Relaxed structures: amorphous Sb30Ge16Te39Se15

A learned potential made each cell by melting and quenching, and DFT then relaxed it at 0 K.

A cell of the glass, with its volume free (16 Ge, 30 Sb, 15 Se and 39 Te atoms), relaxed in r2SCAN+rVV10:
100
Lattice="14.8455 0 0 0 14.8455 0 0 0 14.8455" pbc="T T T"
Se 12.87 3.387 0.405
Sb 10.644 9.417 0.634
Te 9.928 12.886 0.582
Se 12.418 7.332 0.671
Sb 4.42 3.124 0.791
Ge 4.758 9.743 0.833
Sb 8.524 0.995 1.105
Te 0.699 12.821 1.17
Ge 12.957 1.183 1.484
Sb 0.975 4.656 1.491
Te 5.292 7.404 1.756
Sb 3.441 13.536 1.756
Te 0.861 8.752 2.065
Sb 8.51 5.651 2.433
Sb 7.91 11.735 2.385
Ge 0.406 0.465 2.526
Se 12.756 10.847 2.495
Te 7.076 3.142 2.58
Te 6.659 14.276 2.609
Se 3.219 4.604 2.82
Ge 13.542 7.406 2.909
Te 10.652 1.335 2.954
Sb 3.603 10.912 2.951
Sb 11.455 13.21 2.996
Te 9.736 8.557 3.262
Ge 0.229 11.269 3.391
Te 14.281 3.225 3.794
Se 10.475 4.727 3.949
Sb 12.19 9.153 4.556
Te 5.953 10.762 4.57
Ge 13.453 5.635 4.698
Te 14.139 14.1 4.71
Sb 9.636 11.845 4.837
Te 1.125 6.67 5.297
Te 3.389 1.056 5.422
Ge 5.819 3.798 5.413
Sb 1.819 3.921 5.367
Te 7.097 6.259 5.523
Te 8.502 14.203 5.943
Ge 9.562 5.515 6.014
Sb 5.461 13.054 6.178
Ge 1.468 14.173 6.171
Te 2.733 11.942 6.518
Te 0.324 9.049 6.985
Sb 11.055 7.461 7.11
Te 7.205 2.303 7.163
Te 4.07 4.644 7.409
Ge 3.17 2.233 7.839
Ge 9.196 3.802 7.781
Te 12.156 11.245 7.768
Te 0.62 2.748 7.879
Sb 8.59 8.996 7.929
Te 4.386 9.069 7.875
Te 13.129 5.697 8.241
Ge 14.796 11.509 8.176
Se 11.174 2.578 8.337
Sb 6.573 11.311 8.312
Sb 11.317 13.84 8.286
Ge 8.701 13.227 8.495
Te 0.15 14.348 8.474
Sb 6.511 7.043 8.589
Se 4.26 0.858 9.43
Sb 14.32 7.947 9.614
Se 8.11 0.323 9.863
Te 8.731 5.273 9.911
Te 2.014 6.739 9.908
Sb 2.613 13.227 9.977
Sb 11.782 4.147 10.382
Ge 8.812 8.999 10.602
Sb 3.804 9.379 10.675
Te 1.036 10.811 10.654
Te 5.338 11.961 10.83
Te 12.025 13.845 11.037
Te 14.033 2.437 11.14
Te 4.678 4.602 11.171
Se 10.894 8.018 11.192
Sb 11.809 10.602 11.209
Ge 7.107 3.432 11.508
Te 6.587 7.895 11.47
Te 9.119 11.278 11.824
Sb 3.313 1.931 11.853
Sb 9.424 14.542 11.989
Sb 1.126 5.185 12.203
Se 13.667 6.394 12.216
Te 1.781 14.191 12.495
Te 10.104 2.451 12.598
Te 5.51 1.108 13.349
Ge 12.603 2.055 13.276
Se 7.404 4.436 13.848
Te 2.883 10.155 13.844
Te 13.042 10.932 13.788
Sb 4.25 12.779 13.83
Sb 4.884 5.734 14.115
Sb 14.529 8.493 14.15
Se 12.84 14.76 14.238
Se 2.159 6.493 14.251
Se 8.668 8.07 14.37
Sb 9.637 5.668 14.512
Se 6.408 11.135 14.641
Te 1.674 2.443 14.688

A cell of the glass, with its volume free (16 Ge, 30 Sb, 15 Se and 39 Te atoms), relaxed in r2SCAN+rVV10:
100
Lattice="14.8715 0 0 0 14.8715 0 0 0 14.8715" pbc="T T T"
Ge 10.676 2.658 0.026
Te 12.558 6.858 0.089
Sb 9.918 7.909 0.059
Se 14.225 10.381 0.379
Te 7.824 12.301 0.4
Te 2.791 1.59 0.5
Te 5.544 4.572 0.48
Sb 12.329 12.274 0.619
Se 10.59 0.224 0.66
Te 13.257 3.007 0.957
Te 6.638 8.697 1.028
Sb 3.919 6.755 1.473
Sb 4.598 10.693 1.621
Te 2.222 12.893 1.567
Sb 0.343 0.271 1.72
Te 1.476 5.31 1.868
Te 9.183 5.847 2.104
Te 10.643 10.135 2.315
Se 5.342 14.813 2.304
Se 7.88 2.537 2.607
Se 2.915 9.236 2.942
Ge 4.013 1.987 2.988
Sb 8.995 12.913 2.967
Te 13.31 13.138 3.124
Sb 0.642 10.948 3.215
Ge 7.458 0.29 3.452
Ge 10.602 3.747 3.51
Sb 7.664 7.798 3.526
Ge 3.687 13.43 3.91
Te 13.109 4.961 4.213
Te 5.481 6.125 4.236
Te 7.016 11.269 4.166
Sb 11.525 8.295 4.266
Se 2.42 0.622 4.424
Te 11.064 1.022 4.644
Sb 6.645 3.487 4.717
Te 13.883 9.345 5.317
Sb 13.902 2.366 5.397
Te 9.167 4.612 5.732
Te 1.531 12.018 5.726
Sb 1.953 7.245 5.914
Se 10.137 11.85 5.938
Se 1.41 3.715 5.963
Te 7.144 0.687 6.052
Ge 5.417 12.37 6.111
Ge 10.519 9.508 6.485
Se 4.917 9.928 6.467
Sb 12.293 13.12 6.528
Ge 3.511 2.553 6.74
Ge 12.353 5.906 6.654
Ge 2.562 9.785 6.746
Sb 9.835 1.952 6.954
Te 8.233 8.537 7.309
Te 0.122 0.11 7.494
Te 12.567 3.366 7.742
Sb 4.171 6.678 7.783
Te 14.826 6.698 7.876
Te 7.541 12.835 7.978
Sb 13.807 11.117 8.062
Ge 0.813 4.106 8.417
Ge 2.522 0.849 8.477
Se 11.132 14.426 8.543
Se 3.436 4.312 8.716
Te 11.767 9.341 8.768
Te 3.269 13.222 8.874
Sb 8.384 10.473 9.34
Te 2.055 10.005 9.368
Se 10.495 5.429 9.594
Sb 13.313 0.307 9.814
Sb 2.426 7.298 10.001
Te 5.65 10.07 10.006
Se 5.768 1.123 10.108
Te 6.501 5.393 10.095
Sb 5.739 13.208 10.337
Te 13.485 12.522 10.748
Sb 8.619 7.108 10.768
Te 1.889 1.659 10.919
Sb 8.416 1.706 11.184
Te 14.456 5.178 11.578
Te 9.241 13.874 11.665
Sb 4.685 6.874 11.875
Se 14.791 9.194 11.937
Sb 11.511 5.15 11.953
Sb 1.307 13.208 12.111
Te 11.289 2.296 12.207
Sb 4.391 1.201 12.37
Sb 6.53 9.039 12.483
Te 10.847 9.973 12.765
Sb 4.102 4.261 13.024
Te 4.196 13.258 13.104
Sb 14.613 2.95 13.268
Te 8.685 5.803 13.259
Ge 1.108 10.787 13.408
Ge 13.053 8.989 13.561
Sb 3.713 10.018 13.695
Te 7.352 1.759 13.838
Te 14.17 14.3 14.011
Se 2.734 7.636 14.092
Ge 8.748 14.417 14.173
Ge 1.873 3.94 14.566

A cell of the glass, with its volume free (16 Ge, 30 Sb, 15 Se and 39 Te atoms), relaxed in r2SCAN+rVV10:
100
Lattice="14.7237 0 0 0 14.7237 0 0 0 14.7237" pbc="T T T"
Ge 1.855 4.269 0.332
Ge 7.707 14.611 0.269
Te 5.9 2.06 0.428
Sb 4.839 8.442 0.364
Te 8.793 9.653 0.437
Ge 14.692 5.829 0.841
Te 12.615 10.43 1.023
Te 3.573 11.829 0.982
Te 12.5 4.262 1.139
Ge 1.332 10.302 1.14
Ge 10.237 11.79 1.194
Se 13.047 14.265 1.339
Se 2.537 7.977 1.429
Se 8.352 5.755 1.602
Te 9.546 1.338 1.756
Sb 3.779 0.818 1.992
Sb 11.691 6.82 2.143
Ge 3.019 3.377 2.269
Ge 4.871 4.959 2.328
Te 7.054 12.949 2.293
Ge 14.718 12.69 2.453
Se 14.215 7.189 2.735
Sb 14.15 2.125 2.879
Sb 6.087 8.895 2.93
Sb 7.038 3.577 2.996
Sb 11.142 13.859 3.046
Ge 4.185 10.813 3.337
Sb 8.866 6.724 3.949
Te 1.342 14.632 3.946
Sb 4.354 6.893 4.101
Te 1.318 3.888 4.155
Te 1.79 10.029 4.173
Sb 8.07 14.551 4.35
Se 9.691 10.885 4.523
Te 13.158 11.954 4.589
Te 5.73 1.372 4.849
Te 10.242 4.37 4.826
Te 12.234 1.438 4.946
Se 4.55 12.498 5.001
Te 6.622 5.588 5.37
Te 12.227 8.064 5.676
Sb 2.059 12.402 5.728
Ge 8.3 12.239 5.926
Ge 13.684 14.113 6.118
Ge 9.43 9.046 6.194
Se 6.881 10.306 6.416
Te 14.045 4.004 6.857
Se 1.103 7.385 6.917
Sb 11.492 5.551 7.141
Te 9.167 1.238 7.371
Sb 6.729 2.699 7.395
Ge 13.849 8.487 7.687
Te 5.22 7.711 8.021
Ge 9.653 12.324 8.046
Te 1.609 0.54 8.222
Te 3.501 4.323 8.161
Te 11.901 13.654 8.21
Te 8.722 6.602 8.335
Se 10.431 10.053 8.307
Sb 2.645 9.358 8.401
Te 14.681 10.785 8.738
Te 5.634 0.614 8.946
Sb 13.56 1.849 8.949
Sb 0.797 5.377 8.917
Sb 6.703 9.981 9.038
Ge 3.465 1.989 9.372
Te 10.984 3.365 9.52
Te 4.358 11.532 9.705
Te 12.885 7.004 9.758
Te 7.59 4.498 9.968
Se 8.332 12.85 9.97
Sb 9.725 0.677 10.219
Sb 5.02 6.213 10.419
Sb 10.119 7.866 10.428
Sb 1.309 13.396 10.603
Se 0.083 3.341 10.701
Te 2.395 7.933 10.833
Ge 14.422 9.444 11.329
Te 13.678 14.638 11.455
Se 12.056 10.508 11.65
Se 3.27 2.341 11.711
Te 7.534 1.871 11.791
Sb 12.38 4.31 11.836
Te 6.768 8.21 11.87
Sb 4.629 10.133 12.344
Sb 3.475 14.571 12.294
Sb 8.844 11.07 12.547
Te 9.826 5.874 12.638
Te 1.11 11.25 12.923
Te 11.491 1.829 13.069
Te 6.375 12.35 13.092
Sb 12.989 12.197 13.342
Se 3.147 5.377 13.385
Te 14.199 7.125 13.351
Se 10.184 13.05 13.713
Sb 9.119 3.165 13.805
Te 0.353 2.341 14.182
Sb 11.582 8.174 14.232
Sb 5.492 5.684 14.55
Sb 1.828 14.693 14.695

A cell of the glass, with its volume free (16 Ge, 30 Sb, 15 Se and 39 Te atoms), relaxed in r2SCAN+rVV10:
100
Lattice="14.8469 0 0 0 14.8469 0 0 0 14.8469" pbc="T T T"
Ge 1.023 11.969 0.046
Te 5.99 13.576 0.229
Sb 9.904 0.698 0.538
Te 1.792 8.252 0.977
Ge 14.725 10.031 1.041
Ge 8.705 11.573 1.13
Se 13.15 6.15 1.336
Sb 4.961 11.109 1.361
Te 4.654 2.252 1.642
Se 2.244 13.341 1.569
Te 10.49 3.383 1.777
Te 6.783 5.449 1.795
Te 12.129 14.213 1.832
Ge 8.566 7.88 1.868
Sb 13.654 3.701 2.169
Te 1.635 4.634 2.446
Te 10.537 9.93 2.472
Sb 6.195 0.056 2.749
Ge 0.292 7.009 2.798
Te 7.01 11.73 3.425
Se 0.549 0.914 3.479
Ge 8.617 4.349 3.512
Te 14.422 10.699 3.58
Se 10.023 6.402 3.742
Sb 5.939 7.117 3.927
Sb 1.85 12.573 4.05
Sb 11.487 0.769 4.187
Se 3.431 10.566 4.292
Sb 2.856 1.706 4.491
Se 4.271 14.308 4.519
Se 12.735 4.098 4.567
Ge 1.513 9.105 4.863
Sb 9.196 10.211 4.975
Te 4.828 4.785 5.097
Te 10.066 13.39 5.232
Ge 13.907 0.712 5.389
Sb 8.394 7.394 5.508
Te 7.562 1.309 5.782
Sb 14.062 5.945 5.819
Sb 9.702 3.192 6.144
Se 1.101 4.213 6.327
Se 14.178 13.284 6.263
Te 11.952 9.692 6.383
Ge 11.993 12.348 6.649
Se 4.873 8.472 6.702
Sb 3.131 6.506 6.973
Te 6.321 12.549 7.083
Ge 0.037 2.2 7.218
Te 2.376 0.994 7.273
Sb 0.667 10.105 7.405
Sb 5.832 3.076 7.552
Se 12.254 5.511 7.633
Te 11.13 1.427 7.901
Te 8.081 4.748 7.907
Sb 7.891 10.329 8.082
Te 2.757 11.952 8.091
Sb 8.266 14.329 8.087
Se 1.356 8.023 8.767
Ge 5.664 9.052 8.867
Ge 12.507 10.033 9.16
Te 11.586 12.587 9.189
Sb 13.221 3.063 9.303
Te 4.156 5.117 9.255
Sb 0.71 13.752 9.583
Te 10.299 8.574 9.839
Te 6.523 1.115 9.853
Ge 4.117 10.63 9.948
Sb 12.996 6.82 9.984
Ge 5.532 7.096 10.41
Sb 8.292 12.047 10.395
Sb 8.685 2.84 10.734
Se 14.011 1.015 10.823
Te 0.416 5.096 10.751
Te 11.179 4.822 10.982
Se 7.678 6.339 10.98
Se 2.691 14.534 11.07
Sb 10.405 0.499 11.261
Sb 1.802 2.141 11.339
Te 5.613 12.259 11.324
Te 14.544 11.671 11.409
Sb 2.288 9.395 11.502
Sb 9.018 9.714 12.117
Te 4.505 2.747 12.505
Te 4.276 7.605 12.615
Te 14.039 8.057 12.716
Te 8.763 13.886 12.989
Ge 7.193 6.035 13.428
Te 11.777 1.616 13.462
Te 8.152 3.364 13.544
Sb 14.008 5.321 13.505
Te 11.029 11.218 13.484
Te 3.118 11.315 13.524
Te 14.196 13.442 13.515
Ge 10.77 4.386 13.88
Te 0.923 2.185 14.133
Sb 3.666 0.763 14.313
Te 9.629 7.096 14.264
Sb 1.909 4.866 14.445
Sb 12.37 9.03 14.807
Te 6.991 9.672 14.827

A cell of the glass, with its volume free (16 Ge, 30 Sb, 15 Se and 39 Te atoms), relaxed in r2SCAN+rVV10:
100
Lattice="14.7766 0 0 0 14.7766 0 0 0 14.7766" pbc="T T T"
Te 12.324 4.928 0.721
Sb 12.68 0.589 0.812
Sb 5.819 14.438 0.868
Sb 9.147 2.71 0.975
Te 4.022 2.081 1.163
Ge 14.073 8.848 1.193
Sb 2.213 11.669 1.223
Te 7.744 11.936 1.229
Sb 9.493 5.59 1.495
Te 4.18 9.523 1.631
Te 12.69 12.61 1.65
Se 6.416 6.141 1.685
Te 1.095 6.807 1.796
Se 0.239 2.775 1.883
Sb 9.923 10.146 2.181
Se 7.283 1.708 2.554
Te 11.118 1.766 2.849
Sb 4.19 4.904 2.755
Sb 1.857 1.125 3.117
Sb 13.743 5.622 3.349
Te 0.372 10.675 3.436
Te 4.589 13.573 3.352
Te 11.839 7.699 3.557
Sb 5.875 11.073 3.617
Te 8.165 8.557 3.663
Ge 6.163 3.45 3.855
Sb 2.57 8.589 3.854
Sb 9.25 14.073 4.026
Sb 11.296 11.98 4.051
Te 4.808 6.799 4.825
Te 14.047 0.471 4.864
Sb 2.406 3.276 4.96
Te 8.075 4.679 5.045
Sb 1.751 12.46 5.227
Ge 13.326 8.999 5.571
Te 4.865 1.987 5.681
Te 0.531 7.02 5.705
Te 3.885 10.585 5.838
Te 7.723 12.2 5.805
Sb 9.098 9.697 6.087
Te 9.927 0.864 6.272
Ge 0.539 2.081 6.874
Sb 13.011 13.346 6.863
Se 13.331 3.764 7.042
Ge 7.055 3.201 7.12
Ge 3.709 5.54 7.055
Te 6.809 8.538 7.216
Te 11.733 7.368 7.367
Te 0.252 11.4 7.37
Ge 13.978 5.987 7.749
Se 2.66 14.579 7.678
Sb 4.942 13.159 7.754
Ge 8.972 13.941 8.12
Se 9.825 3.878 8.306
Se 5.794 5.017 8.298
Te 3.288 7.89 8.412
Te 11.148 11.23 8.634
Se 13.629 0.026 8.952
Te 6.624 0.435 9.018
Te 1.967 3.707 8.995
Sb 7.153 10.362 9.359
Ge 1.14 14.496 9.539
Se 4.748 11.404 9.713
Sb 11.975 3.207 9.761
Se 10.222 0.277 9.991
Sb 0.571 6.563 10.059
Sb 11.634 8.438 10.106
Se 8.64 6.698 10.197
Sb 8.202 4.058 10.353
Te 14.304 9.224 10.362
Ge 4.468 7.204 10.634
Ge 10.733 12.845 10.632
Ge 1.351 1.853 10.724
Ge 6.787 8.09 10.867
Sb 4.249 4.529 10.998
Te 12.732 5.702 10.996
Se 1.509 12.63 10.978
Sb 6.412 13.884 11.674
Te 3.61 1.281 12.033
Te 8.588 11.872 11.954
Se 3.31 8.673 12.098
Te 14.062 2.264 12.226
Te 10.249 3.503 12.223
Te 12.58 13.032 12.494
Ge 2.507 13.8 12.827
Te 2.146 5.073 12.953
Te 6.396 4.429 13.109
Se 7.38 0.8 13.242
Sb 9.155 6.353 13.38
Sb 10.61 0.236 13.487
Te 7.13 8.564 13.521
Te 11.049 8.582 13.542
Te 4.421 12.321 13.885
Sb 13.406 7.119 13.958
Te 0.659 10.269 14.091
Ge 3.038 7.348 14.156
Ge 5.484 6.567 14.287
Sb 1.579 2.278 14.357
Sb 10.299 12.292 14.371
Se 1.007 14.28 14.589

A cell of the glass, with its volume free (16 Ge, 30 Sb, 15 Se and 39 Te atoms), relaxed in r2SCAN+rVV10:
100
Lattice="14.8075 0 0 0 14.8075 0 0 0 14.8075" pbc="T T T"
Se 7.569 10.832 0.249
Te 8.207 0.266 0.382
Se 2.312 4.955 0.535
Sb 2.072 11.252 0.626
Te 6.534 6.701 0.652
Sb 0.18 3.295 0.782
Te 11.235 12.541 0.841
Te 0.372 8.679 0.915
Se 12.5 1.528 1.406
Te 13.044 6.031 1.619
Sb 6.756 12.86 1.63
Ge 11.269 8.007 1.867
Ge 10.654 4.78 2.083
Te 14.725 12.962 2.109
Te 4.74 0.979 2.195
Te 6.644 4.385 2.167
Sb 5.412 8.964 2.193
Sb 3.769 3.603 2.872
Se 9.568 6.799 2.996
Sb 8.918 11.586 3.179
Te 3.603 11.29 3.334
Te 3.472 7.221 3.391
Ge 14.681 9.124 3.406
Te 12.14 9.939 3.434
Ge 13.592 0.648 3.465
Sb 9.644 2.657 3.581
Sb 2.231 14.295 3.801
Te 1.069 2.22 3.87
Sb 6.384 0.916 4.563
Te 14.472 6.831 4.707
Te 7.223 9.73 4.652
Ge 1.443 10.628 4.673
Ge 6.562 5.349 4.809
Te 11.865 2.025 5.205
Te 9.152 13.484 5.279
Te 4.942 3.213 5.535
Sb 0.32 12.866 5.634
Ge 11.931 13.973 5.552
Te 8.899 4.3 5.686
Sb 11.619 7.577 5.722
Ge 4.179 7.649 5.944
Sb 4.448 13.956 5.865
Ge 6.733 12.176 6.031
Te 2.578 5.479 6.544
Se 2.363 9.424 6.547
Se 14.548 1.455 7.121
Te 13.009 9.674 7.088
Sb 0.291 7.633 7.416
Te 12.825 5.556 7.54
Te 9.235 8.167 7.639
Te 7.225 1.416 7.852
Sb 2.061 12.566 7.936
Se 11.776 13.646 8.044
Sb 9.538 10.98 8.161
Te 6.734 5.569 8.441
Se 7.022 11.651 8.446
Ge 1.22 0.236 8.63
Sb 5.029 14.643 8.596
Ge 12.942 0.777 8.749
Se 3.134 1.702 8.904
Te 10.999 2.527 8.885
Ge 3.125 5.203 9.086
Sb 5.777 8.141 9.222
Te 0.076 11.15 9.356
Se 0.89 4.508 9.655
Sb 11.493 8.091 9.677
Se 3.314 7.481 9.921
Sb 5.257 3.848 10.067
Ge 12.444 4.492 10.069
Sb 9.014 0.597 10.164
Se 14.502 0.334 10.548
Se 3.965 11.04 10.658
Sb 9.739 10.05 10.913
Te 10.216 5.806 10.988
Sb 1.651 9.819 11.315
Te 6.682 13.871 11.474
Te 8.199 2.818 11.739
Se 11.682 11.625 11.687
Ge 3.03 13.14 11.723
Te 6.839 7.929 11.841
Ge 1.355 3.998 11.929
Te 13.779 8.117 11.891
Sb 2.392 1.466 12.1
Te 11.273 0.512 12.475
Sb 5.519 5.278 12.619
Te 13.752 3.634 12.937
Te 0.672 12.026 12.904
Sb 2.692 6.084 12.965
Sb 5.691 10.765 13.019
Ge 6.749 1.092 13.068
Sb 9.721 13.161 13.331
Sb 11.733 6.039 13.514
Te 4.591 2.523 13.675
Sb 12.8 10.165 13.658
Te 4.233 13.091 14.207
Te 10.309 8.651 14.309
Te 3.832 9.044 14.333
Se 9.946 4.422 14.616
Te 1.419 0.87 14.719
Sb 13.282 14.355 14.677
